Relaxed structures from a DFT study of the aqueous equilibrium [Mn(OH)2(H2O)4] ⇌ [Mn(OH)3(H2O)2]⁻ + H2O + H⁺

They can include metastable forms and fragments. Learned potentials proposed many of the starting structures.

A dissolved species (8 H, 1 Mn and 5 O atoms, sextet), relaxed in B3LYP-D4 in a continuum of water:
14
pbc="F F F"
Mn 0.319 -0.221 -0.37
O -0.898 0.957 1.124
O 1.709 -0.618 1.44
O -1.344 0.414 -1.851
O 1.738 0.938 -1.187
O -0.295 -2.124 -0.531
H 1.53 1.315 -2.052
H 0.212 -2.777 -0.03
H -2.197 -0.03 -1.719
H 2.123 0.172 1.824
H -1.859 0.972 0.981
H -0.781 0.716 2.057
H 1.297 -1.075 2.19
H -1.555 1.361 -1.875

A dissolved species (6 H, 1 Mn and 4 O atoms, sextet), relaxed in B3LYP-D4 in a continuum of water:
11
pbc="F F F"
Mn 0.359 -0.068 -0.727
O 0.967 -0.767 1.287
O -0.11 -1.679 -1.765
O 1.58 1.404 -1.213
O -1.548 0.883 -0.114
H 1.076 -0.097 1.982
H -0.734 -2.287 -1.344
H 1.677 2.11 -0.558
H -1.482 1.66 0.465
H 0.436 -1.473 1.691
H -2.22 0.313 0.296

A dissolved species (4 H, 1 Mn and 3 O atoms, sextet), relaxed in B3LYP-D4 in a continuum of water:
8
pbc="F F F"
Mn -0.495 -0.508 -0.411
O 0.001 -2.316 0.044
O -1.627 0.576 -1.536
O 0.669 0.835 0.851
H 0.667 -2.417 0.739
H -1.543 1.535 -1.436
H 1.533 0.539 1.184
H 0.794 1.756 0.567

A dissolved species (8 H, 1 Mn and 5 O atoms, sextet), relaxed in B3LYP-D4 in a continuum of water:
14
pbc="F F F"
Mn 0.227 0.228 0.092
O 1.3 1.175 -1.314
O -0.146 0.472 2.048
O 2.016 -1.159 0.589
O -0.635 -1.687 -0.719
O -1.815 1.076 -0.634
H 0.858 1.911 -1.76
H -1.603 -1.747 -0.718
H -1.731 1.835 -1.234
H 2.293 -1.102 1.518
H -0.864 1.08 2.269
H -2.391 1.387 0.083
H 2.818 -0.961 0.078
H -0.325 -2.506 -0.298

A dissolved species with 12 outer waters (32 H, 1 Mn and 17 O atoms, sextet), relaxed in B3LYP-D4 in a continuum of water:
50
pbc="F F F"
Mn 0.444 1.021 0.544
O 1.501 1.591 -1.129
O 0.413 1.158 2.6
O 1.997 -0.633 0.671
O -1.306 -0.258 0.203
O -0.902 2.834 0.317
H 1.2 2.404 -1.558
H -1.814 -0.341 -0.645
H -1.029 3.037 -0.646
H 2.311 -0.917 1.564
H -0.228 1.799 2.938
H -1.781 2.573 0.67
H 2.801 -0.32 0.197
H -1.152 -1.182 0.527
O 1.039 -0.395 -2.741
H 1.805 -0.508 -3.322
H 1.268 0.385 -2.129
O -1.003 3.322 -2.35
H -1.702 3.901 -2.692
H -1.095 2.47 -2.855
O -2.795 -0.596 -2.032
H -2.631 -1.544 -2.29
H -3.751 -0.511 -1.898
O -3.049 1.492 1.509
H -2.551 0.733 1.13
H -3.919 1.46 1.083
O 2.825 1.428 3.614
H 2.749 1.727 4.532
H 1.878 1.397 3.263
O -0.577 -2.65 1.217
H -0.356 -2.237 2.095
H -1.265 -3.308 1.397
O -1.2 0.951 -3.669
H -1.876 0.45 -3.159
H -0.365 0.469 -3.459
O -2.032 -3.094 -2.696
H -1.143 -3.056 -2.251
H -2.507 -3.816 -2.258
O 0.388 -2.791 -1.502
H 0.654 -1.907 -1.852
H 0.189 -2.663 -0.554
O 0.056 -1.279 3.455
H -0.523 -1.308 4.231
H 0.116 -0.304 3.171
O 3.945 0.722 -0.793
H 3.076 1.172 -1.026
H 4.233 0.283 -1.607
O 2.819 -1.319 3.228
H 2.963 -0.373 3.469
H 1.882 -1.471 3.484

A dissolved species with 12 outer waters (32 H, 1 Mn and 17 O atoms, sextet), relaxed in B3LYP-D4 in a continuum of water:
50
pbc="F F F"
Mn 0.059 0.884 -0.638
O 0.925 2.184 -1.987
O -0.529 1.533 1.229
O 2.07 0.194 0.084
O -0.408 -1.162 -1.182
O -2.027 1.304 -1.536
H 1.7 1.841 -2.454
H -1.333 -1.438 -0.965
H -1.9 2.028 -2.193
H 2.009 -0.47 0.807
H 0.042 2.252 1.565
H -2.573 1.672 -0.806
H 2.606 -0.222 -0.638
H 0.158 -1.88 -0.801
O 2.747 -3.522 -1.991
H 3.454 -4.123 -1.711
H 2.099 -3.516 -1.243
O -3.316 -0.646 1.884
H -2.428 -0.679 2.312
H -3.386 0.292 1.59
O 0.927 -3.236 -0.005
H 1.194 -2.783 0.829
H 0.1 -3.739 0.195
O 3.44 -0.877 -2.008
H 4.402 -0.796 -1.935
H 3.261 -1.852 -2.025
O -0.7 -0.449 2.85
H -0.601 0.382 2.25
H -0.699 -0.119 3.761
O -3.058 1.948 0.933
H -2.059 1.903 1.134
H -3.383 2.78 1.306
O -1.529 -4.407 0.336
H -1.776 -4.656 1.24
H -2.08 -3.614 0.128
O -2.835 -2.073 -0.337
H -3.081 -1.537 0.47
H -3.62 -2.083 -0.905
O 1.235 3.689 1.971
H 1.413 3.944 1.029
H 2.068 3.311 2.289
O -1.076 3.099 -3.396
H -1.158 4.045 -3.209
H -0.232 2.804 -2.925
O 1.545 4.358 -0.651
H 2.443 4.623 -0.9
H 1.353 3.522 -1.189
O 1.593 -1.641 2.103
H 2.18 -1.828 2.849
H 0.763 -1.245 2.486

A dissolved species with 12 outer waters (34 H, 1 Mn and 18 O atoms, sextet), relaxed in B3LYP-D4 in a continuum of water:
53
pbc="F F F"
Mn -0.222 0.501 -0.247
O 0.461 1.325 1.596
O -0.93 -0.319 -2.086
O 0.796 -1.57 -0.079
O -2.023 -0.043 0.943
O 1.743 1.367 -1.047
O -1.198 2.448 -0.999
H 1.419 1.467 1.598
H -1.149 0.376 -2.722
H 1.608 -1.614 0.483
H 1.064 -1.812 -0.994
H -2.599 -0.824 0.759
H -2.579 0.697 1.283
H 2.494 1.149 -0.447
H 2.01 1.142 -1.964
H -1.012 3.149 -0.343
H -0.751 2.688 -1.844
O 1.078 -1.677 -2.853
H 0.818 -2.425 -3.41
H 0.212 -1.158 -2.635
O -2.72 -2.213 -2.25
H -2.052 -1.45 -2.208
H -3.468 -1.871 -2.763
O -0.876 3.529 1.532
H -0.514 4.212 2.114
H -0.272 2.706 1.624
O -0.762 -3.312 1.35
H -0.218 -2.755 0.739
H -0.52 -4.228 1.145
O -0.045 2.706 -3.5
H 0.354 3.55 -3.761
H 0.667 2.04 -3.625
O 0.809 -2.255 3.483
H 0.2 -2.681 2.841
H 0.409 -1.363 3.659
O 1.974 0.73 -3.72
H 1.75 -0.224 -3.577
H 2.762 0.75 -4.283
O -0.242 0.232 3.836
H 0.05 0.683 2.967
H 0.197 0.728 4.543
O 3.522 0.85 0.972
H 4.483 0.91 0.875
H 3.345 -0.062 1.305
O -3.242 2.217 1.933
H -2.44 2.788 1.827
H -3.901 2.594 1.331
O 2.794 -1.676 1.767
H 2.129 -1.903 2.478
H 3.421 -2.414 1.737
O -3.258 -2.423 0.425
H -2.447 -2.861 0.768
H -3.128 -2.403 -0.556

A dissolved species with 12 outer waters (34 H, 1 Mn and 18 O atoms, sextet), relaxed in B3LYP-D4 in a continuum of water:
53
pbc="F F F"
Mn 0.404 -0.677 -0.272
O 0.781 -0.355 1.784
O -0.084 -1.078 -2.298
O 1.237 -2.813 -0.306
O -1.643 -1.725 0.365
O 2.34 0.421 -0.676
O -0.736 1.318 -0.488
H 1.72 -0.383 2.012
H -0.696 -0.419 -2.654
H 1.271 -3.251 0.582
H 0.583 -3.327 -0.82
H -1.819 -2.368 -0.351
H -2.357 -1.041 0.334
H 2.354 1.264 -0.154
H 2.464 0.698 -1.613
H -0.525 1.806 0.346
H -0.387 1.849 -1.244
O -2.763 1.421 2.931
H -2.63 0.678 3.579
H -3.372 2.039 3.361
O 1.807 -1.344 -4.036
H 1.399 -1.481 -4.904
H 1.03 -1.28 -3.374
O -3.255 0.488 0.346
H -3.18 0.808 1.274
H -2.483 0.902 -0.099
O 2.288 2.777 0.758
H 2.106 3.474 0.083
H 1.458 2.705 1.268
O -2.238 -0.653 4.605
H -3.016 -1.182 4.837
H -1.681 -1.246 4.032
O -0.68 -2.123 2.941
H -0.048 -1.399 2.587
H -1.253 -2.235 2.154
O 1.74 4.601 -1.253
H 1.152 5.318 -0.971
H 1.174 4 -1.795
O -1.134 -3.397 -1.826
H -1.487 -3.865 -2.596
H -0.788 -2.502 -2.159
O 1.252 -3.925 2.199
H 0.932 -4.839 2.222
H 0.514 -3.379 2.571
O -0.151 2.062 2.07
H 0.216 1.116 2.059
H -1.053 1.979 2.447
O 0.345 2.668 -2.624
H 1.086 2.121 -2.99
H -0.222 2.891 -3.376
O 2.469 1.142 -3.346
H 2.298 0.243 -3.744
H 3.259 1.498 -3.779

A dissolved species (5 H, 1 Mn and 4 O atoms, charge -1, sextet), relaxed in B3LYP-D4 in a continuum of water:
10
pbc="F F F"
Mn -0.261 0.186 0.408
O -0.279 -1.574 1.398
O 1.277 -0.147 -1.251
O 0.721 1.604 1.458
O -1.845 0.755 -0.7
H 2.184 -0.28 -0.929
H -0.885 -2.241 1.046
H -2.534 0.087 -0.822
H 0.518 2.519 1.22
H 1.104 -0.909 -1.828

A dissolved species (3 H, 1 Mn and 3 O atoms, charge -1, sextet), relaxed in B3LYP-D4 in a continuum of water:
7
pbc="F F F"
Mn 0 0.002 -0.001
O 0.543 1.783 0.683
O 1.362 -1.248 -0.721
O -1.911 -0.527 0.019
H -0.169 2.345 1.02
H 2.28 -0.947 -0.671
H -2.105 -1.408 -0.329

A dissolved species (5 H, 1 Mn and 4 O atoms, charge -1, sextet), relaxed in B3LYP-D4 in a continuum of water:
10
pbc="F F F"
Mn -0.188 0.159 0.491
O -0.087 -1.66 1.362
O 1.377 -0.119 -1.153
O 0.663 1.599 1.623
O -1.791 0.739 -0.588
H 1.665 -1.041 -1.262
H -0.648 -2.34 0.964
H -2.356 0.024 -0.912
H 0.29 2.484 1.51
H 1.077 0.154 -2.035

A dissolved species (5 H, 1 Mn and 4 O atoms, charge -1, sextet), relaxed in B3LYP-D4 in a continuum of water:
10
pbc="F F F"
Mn -0.377 0.402 -0.417
O -0.831 -0.728 -2.002
O 1.548 0.736 0.182
O -0.028 -1.017 1.477
O -1.802 1.694 0.127
H 2.247 0.488 -0.44
H 0.869 -0.637 1.312
H -1.56 2.304 0.838
H -0.113 -1.282 -2.336
H 0.047 -1.96 1.26

A dissolved species (5 H, 1 Mn and 4 O atoms, charge -1, sextet), relaxed in B3LYP-D4 in a continuum of water:
10
pbc="F F F"
Mn -0.648 -0.048 0.196
O -1.25 1.827 0.54
O -2.059 -1.265 -0.532
O 0.973 -0.865 1.129
O 1.092 -0.008 -1.431
H 1.324 -0.381 1.891
H -0.627 2.374 1.039
H -1.82 -2.201 -0.578
H 1.574 -0.308 -0.625
H 1.442 0.875 -1.629

A dissolved species (5 H, 1 Mn and 4 O atoms, charge -1, sextet), relaxed in B3LYP-D4 in a continuum of water:
10
pbc="F F F"
Mn 0.14 0.329 0.379
O -0.13 -0.386 -1.774
O -1.158 -0.796 1.439
O 2.127 0.029 0.568
O -0.365 2.268 0.126
H -0.794 -1.613 1.81
H 0.09 -1.318 -1.933
H -1.26 2.504 0.407
H 2.381 -0.738 1.101
H -1.03 -0.279 -2.123

A dissolved species (3 H, 1 Mn and 3 O atoms, charge -1, sextet), relaxed in B3LYP-D4 in a continuum of water:
7
pbc="F F F"
Mn 0.106 0.115 -0.097
O 0.862 -1.325 -1.234
O -1.24 -0.118 1.338
O 0.804 1.928 -0.504
H 0.556 -2.223 -1.046
H -1.534 -1.025 1.506
H 0.447 2.648 0.035

A dissolved species (5 H, 1 Mn and 4 O atoms, charge -1, sextet), relaxed in B3LYP-D4 in a continuum of water:
10
pbc="F F F"
Mn -0.134 -0.088 0.468
O -2.151 -0.03 0.443
O 0.692 -1.931 0.516
O 0.276 0.639 -1.659
O 0.86 1.341 1.486
H 1.216 0.735 -1.882
H 0.345 2.127 1.715
H 1.58 -1.984 0.895
H -2.592 -0.889 0.38
H -0.092 0.079 -2.361

A dissolved species (5 H, 1 Mn and 4 O atoms, charge -1, sextet), relaxed in B3LYP-D4 in a continuum of water:
10
pbc="F F F"
Mn -0.076 -0.434 -0.234
O 0.11 0.336 -2.09
O -1.934 -0.692 0.51
O 1.284 -1.835 0.276
O 0.591 1.376 0.998
H 2.078 -1.867 -0.275
H -0.04 1.631 1.691
H -2.042 -1.441 1.112
H -0.686 0.748 -2.454
H 0.715 2.179 0.466

A dissolved species with 12 outer waters (29 H, 1 Mn and 16 O atoms, charge -1, sextet), relaxed in B3LYP-D4 in a continuum of water:
46
pbc="F F F"
Mn -0.133 0.062 0.202
O -0.138 -1.359 1.669
O 1.309 -0.767 -1.225
O 0.637 1.88 0.688
O -1.908 0.171 -0.789
H 1.09 -1.692 -1.52
H 0.716 -1.371 2.145
H -2.359 -0.691 -0.873
H -0.039 2.587 0.708
H 1.354 -0.184 -2.034
O -0.859 -3.487 0.443
H -0.533 -2.688 1.002
H -0.9 -4.253 1.033
O 2.523 -0.955 2.823
H 2.956 -0.945 1.94
H 2.28 -0.009 2.97
O -1.393 1.37 -3.063
H -1.626 0.897 -2.198
H -1.712 2.277 -2.947
O 1.736 1.692 3.054
H 1.317 1.808 2.137
H 2.489 2.301 3.069
O 1.342 1.087 -3.149
H 0.369 1.267 -3.153
H 1.722 1.729 -2.499
O 0.616 -3.301 -1.816
H 1.375 -3.904 -1.794
H 0.106 -3.49 -0.986
O -3.066 -2.491 -0.843
H -3.053 -2.863 -1.737
H -2.306 -2.92 -0.379
O 2.358 2.662 -1.124
H 1.715 2.362 -0.398
H 3.216 2.294 -0.867
O -3.417 2.038 0.217
H -4.034 2.31 -0.478
H -2.873 1.281 -0.189
O -2.227 -0.748 3.186
H -2.824 -1.506 3.107
H -1.426 -0.995 2.634
O -1.461 3.869 0.714
H -1.367 4.428 -0.072
H -2.209 3.253 0.501
O 3.626 -0.746 0.255
H 2.829 -0.778 -0.327
H 4.182 -1.483 -0.037

A dissolved species with 12 outer waters (29 H, 1 Mn and 16 O atoms, charge -1, sextet), relaxed in B3LYP-D4 in a continuum of water:
46
pbc="F F F"
Mn -0.254 0.269 -0.135
O -0.764 -1.402 0.923
O 0.877 -0.455 -1.835
O 1.068 1.426 0.892
O -1.768 1.261 -1.081
H 1.556 -1.141 -1.605
H -0.99 -1.218 1.856
H -2.483 0.661 -1.355
H 1.003 2.378 0.681
H 0.317 -0.767 -2.587
O 0.984 0.838 3.476
H 0.986 1.115 2.509
H 1.755 0.233 3.54
O -0.873 1.959 -3.464
H -1.226 1.75 -2.541
H -1.564 2.49 -3.886
O -1.256 -0.671 3.685
H -0.424 -0.126 3.667
H -1.055 -1.414 4.274
O -3.206 -1.084 -2.271
H -3.049 -1.742 -1.54
H -4.046 -1.343 -2.677
O 0.53 4.202 0.199
H -0.441 4.047 0.067
H 0.876 4.368 -0.69
O -0.934 -0.806 -3.854
H -1.757 -0.993 -3.343
H -0.921 0.179 -3.901
O 1.074 -3.259 0.964
H 0.344 -2.553 0.956
H 0.661 -4.058 0.606
O 2.796 -2.033 -0.785
H 2.226 -2.546 -0.159
H 3.093 -1.255 -0.257
O -2.665 -2.748 -0.219
H -2.264 -3.581 -0.509
H -1.917 -2.24 0.252
O 3.355 0.209 0.751
H 2.5 0.765 0.765
H 4.074 0.817 0.522
O 3.217 -0.897 3.25
H 3.384 -0.507 2.355
H 3.985 -0.641 3.783
O -2.136 3.628 -0.069
H -2.081 2.705 -0.481
H -2.585 4.178 -0.728

A dissolved species with 12 outer waters (29 H, 1 Mn and 16 O atoms, charge -1, sextet), relaxed in B3LYP-D4 in a continuum of water:
46
pbc="F F F"
Mn 0.134 0.022 -0.063
O -0.249 -1.869 0.559
O 2.155 0.063 -0.994
O 0.28 1.421 1.403
O -0.907 0.61 -1.726
H 2.623 -0.814 -1.042
H -0.101 -2.014 1.515
H -1.576 -0.038 -2.025
H -0.355 2.161 1.363
H 1.994 0.35 -1.927
O 1.117 0.976 -3.36
H 0.266 0.828 -2.835
H 1.089 0.333 -4.084
O 1.058 -3.757 -0.67
H 0.524 -3.029 -0.2
H 0.576 -3.939 -1.49
O -3.137 -1.149 -2.355
H -3.017 -1.702 -1.545
H -3.734 -0.419 -2.08
O 0.239 -2.194 3.379
H 1.028 -2.742 3.499
H 0.546 -1.262 3.547
O 3.736 0.714 3.218
H 3.493 1.209 2.391
H 4.193 1.362 3.774
O -4.661 1.076 -1.536
H -5.252 1.42 -2.222
H -3.915 1.725 -1.486
O 2.835 1.997 0.991
H 2.924 1.395 0.227
H 1.855 1.9 1.198
O -2.645 -2.686 -0.113
H -1.733 -2.366 0.19
H -3.246 -2.461 0.612
O -2.416 2.649 -1.328
H -1.773 1.867 -1.513
H -2.293 3.274 -2.058
O -1.666 3.568 1.136
H -1.943 3.305 0.222
H -1.195 4.407 1.021
O 0.963 0.392 3.733
H 1.94 0.475 3.684
H 0.647 0.815 2.875
O 3.336 -2.358 -1.034
H 2.53 -2.94 -0.961
H 3.734 -2.578 -1.889

A dissolved species with 12 outer waters (29 H, 1 Mn and 16 O atoms, charge -1, sextet), relaxed in B3LYP-D4 in a continuum of water:
46
pbc="F F F"
Mn -0.436 0.012 0.217
O -0.152 -1.958 0.732
O 0.227 0.283 -1.828
O 0.726 1.182 1.412
O -2.413 0.503 0.012
H 0.652 -0.545 -2.174
H -0.629 -2.532 0.11
H -2.925 0.256 0.806
H 0.692 2.112 1.121
H 0.869 1.026 -1.957
O -2.272 3.088 -0.402
H -2.373 2.093 -0.246
H -2.574 3.236 -1.31
O 4.205 1.61 -0.859
H 3.85 1.027 -0.127
H 4.712 1.016 -1.433
O 1.892 2.414 -1.984
H 2.062 2.828 -2.843
H 2.783 2.147 -1.627
O 0.393 3.753 -0.002
H -0.549 3.523 -0.189
H 0.904 3.346 -0.734
O 0.155 0.62 3.899
H -0.451 1.293 4.242
H 0.37 0.913 2.953
O -1.317 -3.112 -1.77
H -1.994 -2.391 -1.877
H -1.714 -3.904 -2.159
O 2.318 -2.317 0.045
H 2.663 -3.143 0.414
H 1.355 -2.236 0.377
O -1.268 -1.668 3.156
H -0.857 -1.86 2.264
H -0.765 -0.886 3.487
O 1.19 -2.165 -2.511
H 0.316 -2.58 -2.321
H 1.704 -2.308 -1.683
O -3.621 -0.443 2.492
H -2.798 -0.937 2.749
H -4.287 -1.129 2.338
O -3.111 -1.085 -1.948
H -2.982 -0.577 -2.763
H -2.87 -0.446 -1.197
O 3.144 0.137 1.115
H 2.938 -0.758 0.761
H 2.241 0.562 1.244

A dissolved species with 12 outer waters (31 H, 1 Mn and 17 O atoms, charge -1, sextet), relaxed in B3LYP-D4 in a continuum of water:
49
pbc="F F F"
Mn -0.607 -0.476 -0.678
O -0.112 -2.123 0.521
O 1.616 -0.532 -1.422
O -0.475 1.142 0.576
O -1.144 -0.331 -2.685
H 2.158 -0.8 -0.649
H -0.142 -2.973 0.06
H -0.527 -0.86 -3.217
H -0.555 2.02 0.164
H 1.962 0.339 -1.755
O -2.879 -0.683 -0.179
H -3.283 -1.171 -0.931
H -2.907 -1.26 0.613
O -0.357 2.122 -3.12
H -0.689 2.435 -3.974
H -0.708 1.174 -3
O -0.252 3.741 -0.846
H 0.683 3.65 -0.568
H -0.317 3.216 -1.676
O 1.15 -2.122 -3.611
H 1.427 -1.595 -2.825
H 1.712 -1.805 -4.333
O 2.357 -1.47 1.057
H 2.912 -2.219 1.314
H 1.413 -1.827 0.926
O 2.412 3.174 -0.001
H 2.33 2.47 0.693
H 3.104 3.78 0.302
O -2.116 -1.93 2.236
H -1.98 -1.011 2.576
H -1.322 -2.079 1.633
O -2.263 -3.739 4.261
H -1.497 -3.585 4.833
H -2.177 -3.066 3.536
O -3.486 -1.523 -2.73
H -2.576 -1.085 -2.801
H -3.34 -2.453 -2.957
O 1.819 1.184 1.765
H 0.906 1.162 1.302
H 2.188 0.294 1.578
O -1.65 0.705 2.91
H -0.879 0.768 3.514
H -1.257 0.925 2.011
O 0.821 0.959 4.309
H 1.129 0.114 4.669
H 1.262 1.036 3.424
O 2.318 1.863 -2.441
H 1.403 2.042 -2.76
H 2.413 2.4 -1.621

A dissolved species with 12 outer waters (31 H, 1 Mn and 17 O atoms, charge -1, sextet), relaxed in B3LYP-D4 in a continuum of water:
49
pbc="F F F"
Mn 0.39 0.051 -0.787
O 1.23 -1.802 -0.763
O 3.873 -2.089 -1.043
O 1.285 1.41 0.421
O -0.331 0.591 -2.627
H 2.878 -2.016 -0.986
H 0.648 -2.447 -1.208
H 0.297 0.676 -3.358
H 0.682 2.074 0.798
H 4.187 -1.433 -0.383
O -1.658 -0.432 -0.072
H -2.073 -0.897 -0.836
H -1.662 -1.038 0.715
O 4.582 -0.123 0.865
H 3.845 -0.185 1.505
H 4.36 0.691 0.352
O -2.799 2.072 0.294
H -2.134 2.464 0.905
H -2.491 1.142 0.204
O -0.834 -3.526 -2.023
H -1.441 -2.787 -2.254
H -1.257 -3.965 -1.269
O -2.336 2.35 -2.454
H -1.549 1.739 -2.556
H -2.486 2.385 -1.482
O 3.64 2.088 -0.532
H 3.916 2.938 -0.159
H 2.712 1.927 -0.172
O -0.434 0.523 3.495
H 0.506 0.356 3.258
H -0.905 -0.253 3.122
O 1.249 -2.379 1.805
H 1.667 -1.585 2.192
H 1.263 -2.198 0.81
O -1.334 -1.813 2.196
H -1.85 -2.565 2.522
H -0.39 -2.132 2.095
O -0.757 2.807 2.017
H -0.781 3.571 2.612
H -0.692 2.01 2.604
O 2.208 0.215 2.525
H 1.875 0.729 1.706
H 2.675 0.856 3.081
O -2.258 -1.235 -2.649
H -3.078 -0.751 -2.889
H -1.523 -0.565 -2.784
O -4.284 0.605 -3.252
H -3.631 1.299 -2.965
H -4.998 0.65 -2.598

A dissolved species with 12 outer waters (31 H, 1 Mn and 17 O atoms, charge -1, sextet), relaxed in B3LYP-D4 in a continuum of water:
49
pbc="F F F"
Mn -0.171 0.053 -0.106
O 0.041 -1.82 0.756
O 1.384 -0.523 -1.656
O 0.944 1.581 0.76
O -1.349 0.701 -1.712
H 2.313 -0.574 -1.325
H -0.357 -1.895 1.639
H -0.78 1.04 -2.424
H 0.388 2.317 1.052
H 1.36 0.138 -2.387
O -2.04 0.478 1.258
H -2.551 1.161 0.761
H -2.616 -0.323 1.3
O -2.472 -1.447 -2.672
H -3.42 -1.265 -2.744
H -2.061 -0.586 -2.317
O 1.829 0.507 2.98
H 2.385 1.159 3.431
H 1.545 0.951 2.115
O 3.033 2.593 -0.41
H 2.218 2.206 0.062
H 3.406 3.236 0.211
O -3.033 2.289 -0.55
H -3.919 2.115 -0.899
H -2.401 1.723 -1.113
O -0.832 0.434 3.775
H 0.133 0.47 3.576
H -1.264 0.602 2.908
O -3.374 -1.915 1.414
H -2.963 -2.424 0.66
H -4.331 -2.052 1.355
O 2.135 3.644 -2.72
H 2.904 3.895 -3.253
H 2.512 3.306 -1.861
O -1.926 -3.104 -0.516
H -1.125 -2.668 -0.095
H -2.122 -2.555 -1.313
O 2.464 -2.68 1.077
H 1.5 -2.367 0.943
H 2.497 -3.575 0.709
O 0.897 1.381 -3.575
H 1.116 1.206 -4.502
H 1.362 2.226 -3.344
O -1.475 -2.276 3.48
H -1.239 -1.34 3.676
H -2.222 -2.205 2.851
O 3.809 -0.884 -0.427
H 4.472 -1.341 -0.965
H 3.398 -1.593 0.138

A dissolved species with 12 outer waters (31 H, 1 Mn and 17 O atoms, charge -1, sextet), relaxed in B3LYP-D4 in a continuum of water:
49
pbc="F F F"
Mn 0.384 -0.293 -0.256
O 0.943 -1.884 0.907
O 1.729 -0.842 -1.918
O 0.99 1.467 0.546
O -1.43 -0.312 -1.176
H 2.487 -1.32 -1.5
H 0.8 -1.719 1.854
H -1.485 -0.944 -1.907
H 0.222 2.039 0.726
H 2.081 -0.056 -2.421
O -3.129 -0.934 0.778
H -2.518 -0.732 0.01
H -3.025 -1.902 0.919
O 2.28 1.055 2.762
H 1.793 1.269 1.894
H 2.329 1.893 3.243
O -0.123 -2.705 -2.879
H 0.589 -2.059 -2.671
H 0.247 -3.277 -3.569
O 3.306 -2.255 -0.183
H 2.45 -2.191 0.347
H 3.411 -3.195 -0.392
O -0.338 -3.864 -0.282
H 0.154 -3.147 0.226
H -0.33 -3.539 -1.208
O 0.304 -0.622 3.539
H 1.063 -0.002 3.375
H 0.334 -0.83 4.484
O -1.552 2.922 0.948
H -1.684 2.186 1.595
H -1.977 2.606 0.113
O -2.703 -3.695 1.027
H -1.87 -3.795 0.49
H -3.373 -4.208 0.552
O 2.191 3.094 -1.122
H 1.542 3.826 -1.072
H 1.796 2.428 -0.474
O 2.516 1.393 -3.184
H 2.354 2.098 -2.498
H 1.904 1.593 -3.908
O -1.972 0.742 2.618
H -2.393 0.094 1.998
H -1.174 0.281 2.961
O -2.564 2.021 -1.445
H -3.522 1.879 -1.421
H -2.157 1.095 -1.406
O 0.092 4.867 -0.299
H -0.533 5.267 -0.921
H -0.439 4.207 0.198
